Relaxed structures: P3121 Te(10-10) on Fm-3m PbS(100)

4 cells of Te(10-10) on 6 of PbS(100), with [0001] along [001]; the film is strained by −0.1% and −0.2% in the plane and +0.5% along its normal. The learned potential PET-MAD placed the film on the substrate, for up to three pairs of terminations. DFT then relaxed up to 6 Å on each side of the interface, with the rest of the substrate held and the rest of the film rigid, and the same atoms of each slab alone.

The interface (Pb48S48Te72), relaxed in r2SCAN+rVV10:
168
Lattice="4.2033 4.2033 0 -12.6099 12.6099 0 0 0 60.48" pbc="T T F"
S 0.006 0.008 7.608
Pb -2.097 2.104 7.561
Pb 2.106 2.104 7.561
S -4.197 4.211 7.608
S 0.006 4.211 7.608
Pb -6.301 6.307 7.561
Pb -2.097 6.307 7.561
S -8.4 8.414 7.608
S -4.197 8.414 7.608
Pb -10.504 10.511 7.561
Pb -6.301 10.511 7.561
S -8.4 12.618 7.608
S -2.096 2.099 10.339
S -6.3 6.302 10.339
S -2.097 6.302 10.339
S -10.503 10.505 10.339
S -6.3 10.505 10.339
S -10.503 14.709 10.339
Pb -4.201 4.201 10.383
Pb 0.003 4.201 10.383
Pb -8.404 8.404 10.383
Pb -4.201 8.404 10.383
Pb -12.607 12.607 10.383
Pb -8.404 12.607 10.383
S 0 0 13.492
Pb -2.102 2.102 13.492
Pb 2.102 2.102 13.492
S -4.203 4.203 13.492
S 0 4.203 13.492
Pb -6.305 6.305 13.492
Pb -2.102 6.305 13.492
S -8.407 8.407 13.492
S -4.203 8.407 13.492
Pb -10.508 10.508 13.492
Pb -6.305 10.508 13.492
S -8.407 12.61 13.492
Pb 0 0 16.464
S -2.102 2.102 16.464
S 2.102 2.102 16.464
Pb -4.203 4.203 16.464
Pb 0 4.203 16.464
S -6.305 6.305 16.464
S -2.102 6.305 16.464
Pb -8.407 8.407 16.464
Pb -4.203 8.407 16.464
S -10.508 10.508 16.464
S -6.305 10.508 16.464
Pb -8.407 12.61 16.464
S 0 0 19.436
Pb -2.102 2.102 19.436
Pb 2.102 2.102 19.436
S -4.203 4.203 19.436
S 0 4.203 19.436
Pb -6.305 6.305 19.436
Pb -2.102 6.305 19.436
S -8.407 8.407 19.436
S -4.203 8.407 19.436
Pb -10.508 10.508 19.436
Pb -6.305 10.508 19.436
S -8.407 12.61 19.436
Pb 0 0 22.408
S -2.102 2.102 22.408
S 2.102 2.102 22.408
Pb -4.203 4.203 22.408
Pb 0 4.203 22.408
S -6.305 6.305 22.408
S -2.102 6.305 22.408
Pb -8.407 8.407 22.408
Pb -4.203 8.407 22.408
S -10.508 10.508 22.408
S -6.305 10.508 22.408
Pb -8.407 12.61 22.408
Pb -10.51 10.521 25.444
S 0.009 0.012 25.522
Pb 2.094 2.107 25.497
S -4.188 4.221 25.496
Pb -2.119 6.302 25.476
Pb 2.104 6.297 25.5
S -4.221 8.398 25.53
Pb -6.31 10.49 25.494
Pb -2.118 10.515 25.483
S -8.425 12.589 25.483
S -4.215 12.618 25.526
S -0.025 4.188 25.581
Pb 4.167 4.17 28.344
S 2.056 6.256 28.297
S -2.064 6.365 28.26
Pb -0.084 8.348 28.287
S -6.29 10.53 28.298
S -2.112 10.502 28.264
Pb -8.37 12.635 28.302
Pb -4.277 12.576 28.339
S -10.464 14.747 28.266
S -6.346 14.677 28.261
Pb 0.014 4.218 28.386
Pb -4.221 8.394 28.372
Te -6.366 8.228 31.276
Te -9.675 11.462 31.265
Te -0.343 2.037 31.394
Te -3.315 5.076 31.401
Te -5.689 13.005 32.206
Te -8.867 16.148 32.243
Te -2.476 9.823 32.308
Te 0.6 6.664 32.37
Te -5.149 9.748 33.316
Te -8.316 12.868 33.301
Te 1.13 3.379 33.371
Te -2.041 6.58 33.439
Te -1.879 3.58 35.194
Te -5.043 6.744 35.197
Te -8.167 9.886 35.185
Te -11.313 13.025 35.183
Te 2.169 5.131 36.206
Te -0.983 8.284 36.206
Te -4.136 11.436 36.206
Te -7.288 14.589 36.206
Te -0.467 4.965 37.24
Te -3.619 8.118 37.24
Te -6.772 11.27 37.24
Te -9.924 14.423 37.24
Te -0.298 2.001 39.066
Te -3.45 5.154 39.066
Te -6.603 8.306 39.066
Te -9.755 11.459 39.066
Te 0.593 6.707 40.094
Te -2.559 9.86 40.094
Te -5.712 13.012 40.094
Te -8.864 16.165 40.094
Te 1.11 3.389 41.127
Te -2.043 6.542 41.127
Te -5.195 9.694 41.127
Te -8.348 12.847 41.127
Te -1.874 3.578 42.954
Te -5.027 6.73 42.954
Te -8.179 9.883 42.954
Te -11.332 13.035 42.954
Te 2.169 5.131 43.981
Te -0.983 8.284 43.981
Te -4.136 11.436 43.981
Te -7.288 14.589 43.981
Te -0.467 4.965 45.015
Te -3.619 8.118 45.015
Te -6.772 11.27 45.015
Te -9.924 14.423 45.015
Te -0.298 2.001 46.841
Te -3.45 5.154 46.841
Te -6.603 8.306 46.841
Te -9.755 11.459 46.841
Te 0.593 6.707 47.869
Te -2.559 9.86 47.869
Te -5.712 13.012 47.869
Te -8.864 16.165 47.869
Te 1.096 3.376 48.888
Te -2.056 6.529 48.888
Te -5.208 9.681 48.888
Te -8.361 12.834 48.888
Te -1.95 3.51 50.786
Te -5.102 6.662 50.786
Te -8.255 9.815 50.786
Te -11.407 12.967 50.786
Te 2.084 5.088 51.898
Te -1.069 8.24 51.898
Te -4.221 11.393 51.898
Te -7.373 14.545 51.898
Te -0.525 4.845 52.819
Te -3.677 7.998 52.819
Te -6.83 11.15 52.819
Te -9.982 14.303 52.819

The strained slab of P3121 Te(10-10) alone (Te72), relaxed in r2SCAN+rVV10:
72
Lattice="4.2033 4.2033 0 -12.6099 12.6099 0 0 0 34.56" pbc="T T F"
Te -0.207 1.981 6.552
Te -3.359 5.133 6.552
Te -6.512 8.286 6.552
Te -9.664 11.438 6.551
Te 0.627 6.713 7.495
Te -2.525 9.865 7.495
Te -5.678 13.018 7.495
Te -8.83 16.17 7.494
Te 1.133 3.405 8.558
Te -2.021 6.557 8.558
Te -5.173 9.71 8.558
Te -8.326 12.862 8.558
Te -1.89 3.546 10.429
Te -5.042 6.698 10.429
Te -8.195 9.851 10.429
Te -11.347 13.003 10.429
Te 2.141 5.097 11.445
Te -1.012 8.249 11.445
Te -4.164 11.401 11.445
Te -7.317 14.554 11.445
Te -0.495 4.931 12.479
Te -3.648 8.083 12.479
Te -6.8 11.236 12.479
Te -9.953 14.388 12.479
Te -0.326 1.967 14.305
Te -3.479 5.119 14.305
Te -6.631 8.272 14.305
Te -9.784 11.424 14.305
Te 0.565 6.673 15.333
Te -2.588 9.825 15.333
Te -5.74 12.978 15.333
Te -8.893 16.13 15.333
Te 1.081 3.355 16.366
Te -2.072 6.507 16.366
Te -5.224 9.659 16.366
Te -8.376 12.812 16.366
Te -1.903 3.543 18.193
Te -5.055 6.696 18.193
Te -8.208 9.848 18.193
Te -11.36 13.001 18.193
Te 2.141 5.097 19.221
Te -1.012 8.249 19.221
Te -4.164 11.401 19.221
Te -7.317 14.554 19.221
Te -0.495 4.931 20.254
Te -3.648 8.083 20.254
Te -6.8 11.236 20.254
Te -9.953 14.388 20.254
Te -0.326 1.967 22.081
Te -3.479 5.119 22.081
Te -6.631 8.272 22.081
Te -9.784 11.424 22.081
Te 0.565 6.673 23.108
Te -2.588 9.825 23.108
Te -5.74 12.978 23.108
Te -8.893 16.13 23.108
Te 1.068 3.342 24.128
Te -2.085 6.494 24.128
Te -5.237 9.647 24.128
Te -8.39 12.799 24.128
Te -1.979 3.475 26.025
Te -5.131 6.628 26.025
Te -8.284 9.78 26.025
Te -11.436 12.933 26.025
Te 2.055 5.053 27.137
Te -1.097 8.206 27.137
Te -4.25 11.358 27.137
Te -7.402 14.511 27.137
Te -0.554 4.811 28.058
Te -3.706 7.963 28.058
Te -6.859 11.116 28.058
Te -10.011 14.268 28.058
